Relaxed structures from a DFT study of these cases:
- interstitial O in RuAl (Pm-3m)
- a neutral Al vacancy in RuAl (Pm-3m); reconstructed, with one Ru atom moved from its own site to a site of Al
- O trapped at a vacancy of Al in RuAl (Pm-3m)
- a neutral Ru vacancy in RuAl (Pm-3m)
- O trapped at a vacancy of Ru in RuAl (Pm-3m)
- O migration by the interstitial mechanism in RuAl (Pm-3m)

They can include metastable forms, forms that only their symmetry keeps from distorting, and reference structures, such as a clean host or a free molecule. Many lattices were held, and may come from another functional. Learned potentials proposed many of the starting structures, and made any amorphous part.

A supercell (54 Al, 1 O and 54 Ru atoms), relaxed in r2SCAN:
109
Lattice="8.9562 0 8.9562 0 8.9562 8.9562 -8.9562 0 8.9562" pbc="T T T"
Al -1.499 1.492 4.487
Al 1.494 1.492 4.523
Ru -2.978 2.99 5.968
Ru -0.003 2.989 5.983
Ru 2.99 2.989 5.983
Ru -0.004 5.964 5.968
Al -4.461 1.492 7.423
Al -1.498 1.492 7.473
Al 1.494 1.492 7.473
Al 4.486 1.492 7.473
Al -1.493 4.479 7.478
Al 1.494 4.484 7.473
Ru -3.008 -0.001 8.957
Ru 5.995 0 8.957
O -7.462 1.494 8.958
Ru -5.939 3.016 8.957
Ru -3.007 2.986 8.957
Ru -0.004 2.99 8.957
Ru 2.992 2.99 8.957
Ru -2.984 5.971 8.957
Ru 0.001 5.995 8.956
Ru -0.032 8.926 8.957
Al -1.499 1.492 10.441
Al 1.494 1.492 10.441
Al 4.486 1.492 10.441
Al -1.493 4.479 10.436
Al 1.494 4.485 10.441
Al 4.48 4.479 10.436
Al -4.461 1.492 10.491
Al 7.447 1.493 10.491
Al -4.47 4.485 10.46
Al 1.493 7.447 10.491
Al -1.5 7.456 10.46
Al -7.463 1.492 10.768
Ru -2.979 2.99 11.946
Ru -0.003 2.989 11.931
Ru 2.99 2.989 11.931
Ru 5.965 2.99 11.946
Ru -5.965 5.976 11.946
Ru -2.985 5.971 11.933
Ru -0.004 5.964 11.946
Ru 2.991 5.965 11.946
Ru -2.991 8.951 11.946
Ru -5.949 3.007 11.972
Ru 8.935 3.007 11.972
Ru -0.021 8.935 11.972
Ru 3.007 8.935 11.972
Al -4.471 1.492 13.442
Al -1.499 1.492 13.427
Al 1.494 1.492 13.391
Al 4.485 1.493 13.428
Al -7.463 4.484 13.443
Al -4.465 4.491 13.444
Al -1.505 4.491 13.425
Al 1.493 4.485 13.427
Al 4.491 4.49 13.426
Al 7.452 4.491 13.445
Al -4.465 7.45 13.425
Al -1.505 7.451 13.444
Al 1.493 7.457 13.443
Al 4.492 7.45 13.444
Ru -2.992 2.991 14.923
Ru -0.021 3.006 14.898
Ru 3.007 3.006 14.898
Ru -5.965 5.964 14.924
Ru -2.985 5.971 14.935
Ru -0.004 5.978 14.923
Ru 2.991 5.977 14.924
Ru 5.972 5.971 14.936
Ru -5.949 8.935 14.898
Ru -2.978 8.951 14.924
Ru -0.003 8.952 14.939
Ru 2.99 8.952 14.939
Ru 5.965 8.951 14.923
Al 1.493 1.492 16.103
Al -1.509 1.493 16.379
Al -4.476 4.479 16.433
Al -1.499 4.485 16.409
Al 1.493 4.494 16.379
Al 4.486 4.485 16.41
Al -7.463 7.447 16.379
Al -4.47 7.456 16.41
Al -1.493 7.462 16.434
Al 1.493 7.456 16.429
Al 4.48 7.462 16.434
Al 7.457 7.456 16.41
Ru -2.961 2.986 17.913
Ru -0.032 3.016 17.913
Ru 0 5.946 17.913
Ru 2.986 5.947 17.913
Ru -5.97 5.993 17.913
Ru -2.985 5.971 17.913
Ru -5.94 8.924 17.913
Ru -0.004 8.95 17.914
Ru 2.991 8.951 17.914
Al -1.5 4.485 19.416
Al 1.493 4.494 19.447
Al -4.47 7.456 19.416
Al -1.493 7.462 19.392
Al 1.493 7.456 19.397
Al 4.48 7.462 19.392
Ru -2.985 5.97 20.89
Ru -0.004 5.977 20.902
Ru -2.979 8.951 20.902
Ru -0.003 8.952 20.887
Ru 2.99 8.952 20.888
Al -1.505 7.451 22.382
Al 1.493 7.457 22.384
Ru -0.021 8.935 23.854

A supercell (53 Al, 1 O and 54 Ru atoms), relaxed in r2SCAN:
108
Lattice="8.9562 0 8.9562 0 8.9562 8.9562 -8.9562 0 8.9562" pbc="T T T"
Ru -2.982 0.002 2.985
Ru 0.033 2.959 3
Ru 1.658 1.639 4.322
Al -1.507 1.49 4.476
Ru 0.076 0.075 5.901
Ru 2.97 2.962 5.945
Ru -5.975 0.001 5.984
Ru -2.972 0.004 5.973
Ru 0.004 2.987 5.967
Ru -0.007 5.962 5.979
Al -1.478 1.493 7.448
Al -4.471 1.475 7.462
Al 1.491 1.491 7.48
Al 4.487 1.483 7.476
Al -1.493 4.477 7.462
Al 1.484 4.485 7.47
Ru -0.004 0.004 8.944
Ru -5.939 2.986 8.94
Ru -2.959 2.979 8.93
Ru 2.984 2.985 8.945
Ru -2.976 5.966 8.949
Ru -5.978 0.003 8.991
Ru 0.002 2.989 8.958
Ru 5.966 2.982 8.964
Ru -0.003 5.963 8.956
Ru 2.979 5.965 8.956
Ru -0.018 8.943 8.961
Al -4.468 1.395 10.441
Al -7.49 1.458 10.431
Al -1.492 1.477 10.447
Al 7.45 1.483 10.447
Al -1.494 4.487 10.449
Al -4.471 4.589 10.444
Al -1.511 7.445 10.449
Al 1.472 7.441 10.437
Al 1.493 1.488 10.454
Al 4.473 1.491 10.454
Al 1.494 4.474 10.459
Al 4.476 4.479 10.453
O -5.101 2.997 11.067
Ru -3.023 0.002 11.948
Ru -0.008 0.003 11.945
Ru -2.974 2.985 11.913
Ru -0.019 2.982 11.943
Ru 2.982 2.977 11.945
Ru 5.978 2.983 11.945
Ru -0.008 5.968 11.943
Ru 2.978 5.974 11.947
Ru 5.967 5.965 11.948
Ru -0.01 8.942 11.937
Ru -3.006 5.965 11.955
Ru 2.941 8.929 11.984
Al -1.505 1.492 13.436
Al 1.489 1.496 13.439
Al 4.47 1.487 13.436
Al -7.467 4.492 13.436
Al -1.501 4.473 13.438
Al 1.488 4.467 13.441
Al 4.469 4.476 13.433
Al 7.458 4.484 13.436
Al -1.488 7.468 13.44
Al -4.457 1.454 13.464
Al -4.448 4.523 13.469
Al 1.473 7.429 13.452
Al 4.491 7.442 13.456
Al -4.464 7.474 13.464
Ru -0.012 0.006 14.939
Ru -3.023 2.984 14.925
Ru -0.011 2.983 14.938
Ru 2.982 2.981 14.95
Ru 5.97 2.988 14.923
Ru -5.974 5.947 14.921
Ru -2.969 5.983 14.944
Ru -0.006 5.968 14.934
Ru 2.984 5.97 14.939
Ru 5.974 5.963 14.928
Ru 2.986 8.94 14.945
Ru 5.971 8.943 14.946
Al -1.498 1.505 16.427
Al 1.485 1.493 16.435
Al -4.459 4.499 16.441
Al -1.498 4.462 16.424
Al 1.486 4.471 16.427
Al 4.485 4.488 16.419
Al 4.487 7.444 16.434
Al -7.465 7.462 16.42
Al -4.484 7.465 16.42
Al -1.476 7.484 16.403
Al 1.481 7.466 16.417
Al 7.465 7.457 16.421
Ru -2.976 5.98 17.905
Ru -0.016 5.98 17.899
Ru 2.971 5.965 17.929
Ru -2.973 8.954 17.902
Ru 2.989 8.955 17.906
Ru 5.971 8.954 17.912
Ru 0.003 2.987 17.952
Al -1.516 4.498 19.397
Al 1.464 4.52 19.38
Al -4.458 7.43 19.387
Al -1.493 7.464 19.418
Al 1.465 7.475 19.392
Al 4.489 7.473 19.397
Ru 0.012 5.948 20.9
Ru 2.967 6.029 20.917
Ru 2.981 8.949 20.901
Al -1.492 7.461 22.384
Al 1.466 7.477 22.418

A supercell (53 Al, 1 O and 54 Ru atoms), relaxed in r2SCAN:
108
Lattice="8.9562 0 8.9562 0 8.9562 8.9562 -8.9562 0 8.9562" pbc="T T T"
Ru 2.947 0.007 3.017
Ru 0.007 2.947 3.016
Ru 1.636 1.637 4.33
Al -1.516 1.475 4.48
Ru 0.069 0.069 5.902
Ru -2.98 2.987 5.965
Ru -0.015 2.985 5.98
Ru 2.964 2.964 5.95
Al -4.462 1.467 7.43
Al -1.489 1.48 7.46
Al 1.487 1.487 7.477
Al 4.488 1.48 7.467
Al -1.507 4.485 7.47
Al 1.48 4.488 7.467
Ru -0.003 2.989 8.948
Ru 2.985 2.985 8.937
Ru -5.966 0.027 8.996
Ru -3 0.015 8.97
Ru -3 2.973 8.953
Ru 5.966 2.979 8.955
Ru -0.003 5.966 8.955
Ru 2.979 5.967 8.955
Ru -0.018 8.939 8.964
Al -7.495 1.462 10.43
Al -1.492 1.482 10.44
Al 7.447 1.482 10.436
Al -4.462 4.494 10.428
Al -1.495 4.485 10.436
Al -1.519 7.438 10.448
Al 1.482 7.448 10.436
Al 1.49 1.49 10.45
Al 4.471 1.492 10.453
Al -4.551 1.583 10.48
Al 1.491 4.471 10.453
Al 4.476 4.476 10.45
O -5.738 3.214 10.928
Ru -3.044 0.04 11.922
Ru -0.017 2.981 11.942
Ru 2.975 2.975 11.938
Ru 5.977 2.978 11.943
Ru -3.018 5.939 11.946
Ru -0.005 5.97 11.933
Ru 2.978 5.977 11.943
Ru 5.967 5.968 11.936
Ru -0.015 8.941 11.93
Ru -2.941 2.994 11.96
Al -1.495 1.47 13.447
Al 1.484 1.484 13.43
Al 4.475 1.48 13.432
Al 1.48 4.475 13.432
Al 4.477 4.478 13.423
Al 7.455 4.494 13.436
Al 1.475 7.441 13.436
Al -1.495 7.462 13.424
Al 4.494 7.455 13.436
Al -4.46 1.469 13.472
Al -7.487 4.497 13.472
Al -4.434 4.523 13.5
Al -1.487 4.497 13.459
Al -4.459 7.47 13.46
Ru -3.006 2.983 14.926
Ru -0.008 2.981 14.931
Ru 2.98 2.981 14.922
Ru -5.973 5.95 14.926
Ru -0.009 5.99 14.931
Ru 2.987 5.977 14.921
Ru 5.978 5.978 14.916
Ru 8.94 5.972 14.938
Ru -5.975 8.948 14.931
Ru -2.966 8.948 14.931
Ru 2.985 8.942 14.936
Ru 5.972 8.94 14.939
Ru -2.964 5.993 14.955
Al -1.489 1.498 16.427
Al 1.465 1.465 16.403
Al -4.457 4.499 16.437
Al -1.487 4.471 16.427
Al 1.467 4.495 16.387
Al 4.5 4.501 16.387
Al 4.485 7.449 16.426
Al -7.459 7.467 16.427
Al -4.485 7.469 16.427
Al -1.474 7.483 16.435
Al 1.48 7.467 16.416
Al 7.457 7.457 16.429
Ru 2.99 2.991 17.758
Ru -2.977 5.98 17.908
Ru 0.015 5.956 17.926
Ru 2.972 5.956 17.91
Ru 5.965 5.966 17.907
Ru -0.001 8.955 17.905
Ru 2.988 8.954 17.904
Ru 5.965 8.954 17.911
Ru 0.027 2.99 17.952
Al 1.583 4.406 19.437
Al -1.519 4.489 19.389
Al -4.467 7.438 19.389
Al -1.493 7.463 19.417
Al 1.482 7.465 19.396
Al 4.484 7.462 19.392
Ru 0.04 5.912 20.878
Ru 2.994 6.015 20.917
Ru 2.981 8.94 20.898
Ru -0.004 8.952 20.89
Ru 5.97 8.952 20.889
Al -1.494 7.462 22.349
Al 1.469 7.462 22.403
Ru -0.016 8.941 23.887

A supercell (54 Al, 1 O and 53 Ru atoms), relaxed in r2SCAN:
108
Lattice="8.9562 0 8.9562 0 8.9562 8.9562 -8.9562 0 8.9562" pbc="T T T"
Ru -2.974 0 2.975
Ru 0.011 0 2.965
Ru -0.006 2.975 2.979
Al -1.502 1.486 4.476
Al 1.501 1.492 4.47
Ru -3.014 0 5.976
Ru -0.003 0 5.959
Ru 2.987 -0.001 5.969
Ru -0.003 2.971 5.969
Ru 2.988 2.976 5.969
Al -4.466 1.541 7.459
Al -1.496 1.484 7.463
Al 1.49 1.482 7.467
Al 4.485 1.492 7.459
Al 1.493 4.44 7.465
Al -1.507 4.47 7.458
Ru 5.995 0 8.946
Ru -5.917 0 8.982
Ru -3.01 0 8.954
Ru -0.006 0 8.959
Ru 2.995 0 8.959
Ru -5.965 3.001 8.981
Ru -2.976 2.984 8.96
Ru -0.004 2.972 8.96
Ru 2.984 2.97 8.96
Ru 5.979 2.974 8.962
Ru -0.034 5.933 8.991
Ru -2.977 5.981 8.963
Ru 2.991 5.955 8.981
Al -1.495 1.477 10.45
Al -4.466 4.488 10.447
Al 4.49 4.468 10.447
Al -7.448 1.532 10.463
Al -4.469 1.509 10.458
Al 1.493 1.483 10.452
Al 4.48 1.485 10.454
Al 7.455 1.496 10.457
Al -1.519 4.464 10.473
Al 1.499 4.469 10.462
Al 1.508 7.424 10.463
Al -1.502 7.459 10.458
Ru -5.972 0 11.917
Ru -2.989 0 11.946
Ru -2.991 2.979 11.946
Ru -0.005 2.985 11.934
Ru 2.992 2.989 11.937
Ru 5.964 2.979 11.947
Ru -5.964 5.966 11.937
Ru -2.993 5.977 11.948
Ru -0.006 5.981 11.936
Ru 5.965 5.977 11.946
Ru 0.001 0 11.966
Ru 2.981 0 11.97
Ru -5.962 2.993 11.953
Ru 2.994 5.963 11.953
Al -4.48 1.478 13.437
Al -1.506 1.511 13.426
Al 1.5 1.545 13.422
Al 4.476 1.498 13.437
Al -7.471 4.469 13.429
Al -4.473 4.473 13.429
Al -1.497 4.488 13.423
Al 1.485 4.487 13.429
Al 4.484 4.482 13.429
Al 7.459 4.468 13.423
Al -4.48 7.458 13.437
Al -1.501 7.469 13.433
Al 1.501 7.463 13.426
Al 4.476 7.477 13.437
Ru -2.958 -0.001 14.934
Ru -0.023 -0.001 14.865
Ru 2.97 0 14.936
Ru -2.997 2.993 14.919
Ru -0.024 3.002 14.919
Ru 2.997 3.014 14.916
Ru 5.974 2.989 14.921
Ru -5.959 5.941 14.916
Ru -2.982 5.966 14.921
Ru -0.003 5.984 14.926
Ru 2.988 5.979 14.925
Ru 5.959 5.962 14.919
Ru 8.933 5.953 14.92
Al -1.507 1.532 16.405
Al 1.472 1.781 16.441
Al -4.473 4.468 16.433
Al -1.507 4.486 16.414
Al 1.493 4.516 16.421
Al 4.483 4.487 16.433
Al -7.484 7.175 16.442
Al -4.466 7.415 16.415
Al 7.45 7.423 16.405
Al -1.496 7.472 16.419
Al 1.49 7.474 16.423
Al 4.485 7.463 16.416
O 1.458 0.001 16.452
Ru -0.034 3.022 17.947
Ru -2.976 5.971 17.916
Ru -0.004 5.984 17.916
Ru 2.984 5.986 17.916
Al -1.519 4.491 19.429
Al 1.499 4.486 19.418
Al -4.469 7.447 19.415
Al -1.495 7.478 19.406
Al 1.492 7.473 19.408
Al 4.48 7.471 19.41
Ru -0.005 5.97 20.89
Al -1.506 7.445 22.382
Al 1.499 7.411 22.378
